Relaxed structures: Fm-3m MgO(100) on Cmce KO(010)

5 cells of MgO(100) on 1 of KO(010), with [031] along [001]; the film is strained by +0.7% and −2.9% in the plane and +0.9% along its normal. The learned potential PET-MAD placed the film on the substrate, for up to three pairs of terminations. DFT then relaxed up to 6 Å on each side of the interface, with the rest of the substrate held and the rest of the film rigid, and the same atoms of each slab alone.

The interface (24 K, 45 Mg and 69 O atoms), relaxed in r2SCAN+rVV10:
138
Lattice="6.4235 0 0 0 6.6636 0 0 0 51.84" pbc="T T F"
K 4.815 1.672 6.757
K 4.81 5.008 6.758
O 0.306 0.004 7.118
O 2.901 3.335 7.114
O 5.886 0.002 8.379
O 3.746 3.333 8.377
K 1.603 1.67 8.716
K 1.606 5.006 8.715
K 4.811 1.672 10.13
K 4.819 5.002 10.13
O 2.767 0 10.54
O 0.442 3.333 10.538
O 3.655 0 11.762
O 5.98 3.332 11.762
K 1.606 1.666 12.248
K 1.606 4.998 12.248
K 4.818 1.666 13.503
K 4.818 4.998 13.503
O 0.443 0 13.99
O 2.768 3.332 13.99
O 5.98 0 15.217
O 3.655 3.332 15.217
K 1.606 1.666 15.704
K 1.606 4.998 15.704
K 4.818 1.666 16.959
K 4.818 4.998 16.959
O 2.768 0 17.446
O 0.443 3.332 17.446
O 3.655 0 18.673
O 5.98 3.332 18.673
K 1.606 1.666 19.16
K 1.606 4.998 19.16
K 4.818 1.666 20.414
K 4.818 4.998 20.414
O 0.443 0 20.901
O 2.768 3.332 20.901
O 3.651 3.333 22.124
O 5.992 6.656 22.13
K 1.682 1.583 22.479
K 1.598 4.966 22.507
K 4.631 1.702 23.966
O 0.449 3.096 24.035
K 4.997 5.034 23.956
O 2.739 6.441 24.301
O 6.289 3.317 25.408
K 0.825 0.903 25.507
K 2.311 4.181 25.52
O 3.422 6.637 25.636
Mg 3.079 0.086 27.876
O 1.103 0.755 28.138
O 3.669 2.114 28.17
O 2.389 4.732 28.15
O 4.987 6.089 28.206
Mg 5.587 1.447 28.288
Mg 1.738 2.744 28.335
O 6.254 3.417 28.318
Mg 4.349 4.09 28.279
Mg 0.459 5.396 28.304
Mg 1.133 0.74 30.342
Mg 3.674 2.062 30.346
Mg 2.409 4.784 30.344
Mg 4.944 6.097 30.338
O 3.037 0.09 30.363
O 5.613 1.415 30.355
O 1.76 2.752 30.367
Mg 6.246 3.421 30.384
O 4.314 4.087 30.357
O 0.472 5.427 30.359
Mg 3.039 0.088 32.471
O 1.112 0.757 32.472
Mg 5.609 1.416 32.472
O 3.685 2.088 32.471
Mg 1.758 2.754 32.473
O 6.25 3.421 32.47
Mg 4.319 4.087 32.471
O 2.394 4.753 32.471
Mg 0.47 5.424 32.473
O 4.967 6.084 32.47
O 3.039 0.088 34.586
Mg 1.112 0.754 34.586
O 5.609 1.421 34.586
Mg 3.682 2.087 34.586
O 1.755 2.753 34.586
Mg 6.251 3.42 34.586
O 4.324 4.086 34.586
Mg 2.397 4.753 34.586
O 0.47 5.419 34.586
Mg 4.966 6.085 34.586
Mg 3.039 0.088 36.696
O 1.112 0.754 36.696
Mg 5.609 1.421 36.696
O 3.682 2.087 36.696
Mg 1.755 2.753 36.696
O 6.251 3.42 36.696
Mg 4.324 4.086 36.696
O 2.397 4.753 36.696
Mg 0.47 5.419 36.696
O 4.966 6.085 36.696
O 3.039 0.088 38.807
Mg 1.112 0.754 38.807
O 5.609 1.421 38.807
Mg 3.682 2.087 38.807
O 1.755 2.753 38.807
Mg 6.251 3.42 38.807
O 4.324 4.086 38.807
Mg 2.397 4.753 38.807
O 0.47 5.419 38.807
Mg 4.966 6.085 38.807
Mg 3.038 0.087 40.92
O 1.11 0.754 40.901
Mg 5.607 1.419 40.92
O 3.68 2.086 40.901
Mg 1.753 2.752 40.92
O 6.249 3.419 40.901
Mg 4.322 4.085 40.92
O 2.395 4.752 40.901
Mg 0.468 5.418 40.92
O 4.964 6.085 40.901
O 3.036 0.087 43.007
Mg 1.109 0.754 43.026
O 5.605 1.419 43.007
Mg 3.678 2.086 43.026
O 1.751 2.752 43.007
Mg 6.248 3.419 43.026
O 4.321 4.085 43.007
Mg 2.394 4.752 43.026
O 0.466 5.418 43.007
Mg 4.963 6.085 43.026
Mg 3.036 0.086 45.127
O 1.109 0.752 45.141
Mg 5.605 1.419 45.127
O 3.678 2.085 45.141
Mg 1.751 2.752 45.127
O 6.247 3.418 45.141
Mg 4.32 4.084 45.127
O 2.393 4.751 45.141
Mg 0.466 5.417 45.127
O 4.963 6.083 45.141

The strained slab of Fm-3m MgO(100) alone (45 Mg and 45 O atoms), relaxed in r2SCAN+rVV10:
90
Lattice="6.4235 0 0 0 6.6636 0 0 0 30.24" pbc="T T F"
O 1.118 0.75 6.641
O 3.687 2.083 6.641
O 6.256 3.416 6.641
O 2.402 4.748 6.641
O 4.972 6.081 6.641
Mg 3.045 0.084 6.681
Mg 5.614 1.417 6.681
Mg 1.76 2.749 6.681
Mg 4.33 4.082 6.681
Mg 0.475 5.415 6.681
O 3.045 0.084 8.782
Mg 1.118 0.75 8.776
O 5.614 1.417 8.782
Mg 3.687 2.083 8.776
O 1.76 2.749 8.782
Mg 6.257 3.416 8.776
O 4.33 4.082 8.782
Mg 2.402 4.748 8.776
O 0.475 5.415 8.782
Mg 4.972 6.081 8.776
Mg 3.045 0.084 10.895
O 1.118 0.75 10.895
Mg 5.614 1.417 10.895
O 3.687 2.083 10.895
Mg 1.76 2.749 10.895
O 6.257 3.416 10.895
Mg 4.33 4.082 10.895
O 2.403 4.749 10.895
Mg 0.476 5.415 10.895
O 4.972 6.081 10.895
O 3.045 0.084 13.01
Mg 1.118 0.75 13.01
O 5.615 1.417 13.01
Mg 3.688 2.083 13.01
O 1.761 2.75 13.01
Mg 6.257 3.416 13.01
O 4.33 4.082 13.01
Mg 2.403 4.749 13.01
O 0.476 5.415 13.01
Mg 4.972 6.081 13.01
Mg 3.045 0.084 15.12
O 1.118 0.75 15.12
Mg 5.615 1.417 15.12
O 3.688 2.083 15.12
Mg 1.761 2.75 15.12
O 6.257 3.416 15.12
Mg 4.33 4.082 15.12
O 2.403 4.749 15.12
Mg 0.476 5.415 15.12
O 4.972 6.081 15.12
O 3.045 0.084 17.23
Mg 1.118 0.75 17.23
O 5.615 1.417 17.23
Mg 3.688 2.083 17.23
O 1.761 2.75 17.23
Mg 6.257 3.416 17.23
O 4.33 4.082 17.23
Mg 2.403 4.749 17.23
O 0.476 5.415 17.23
Mg 4.972 6.081 17.23
Mg 3.043 0.083 19.343
O 1.116 0.75 19.325
Mg 5.613 1.416 19.343
O 3.686 2.083 19.325
Mg 1.759 2.748 19.343
O 6.255 3.415 19.325
Mg 4.328 4.081 19.343
O 2.401 4.748 19.325
Mg 0.474 5.414 19.343
O 4.971 6.081 19.325
O 3.042 0.083 21.431
Mg 1.115 0.75 21.45
O 5.611 1.415 21.431
Mg 3.684 2.083 21.45
O 1.757 2.748 21.431
Mg 6.254 3.415 21.45
O 4.327 4.081 21.431
Mg 2.4 4.748 21.45
O 0.472 5.414 21.431
Mg 4.969 6.081 21.45
Mg 3.042 0.082 23.551
O 1.115 0.749 23.565
Mg 5.611 1.415 23.551
O 3.684 2.081 23.565
Mg 1.757 2.748 23.551
O 6.253 3.414 23.565
Mg 4.326 4.08 23.551
O 2.399 4.747 23.565
Mg 0.472 5.413 23.551
O 4.969 6.08 23.565
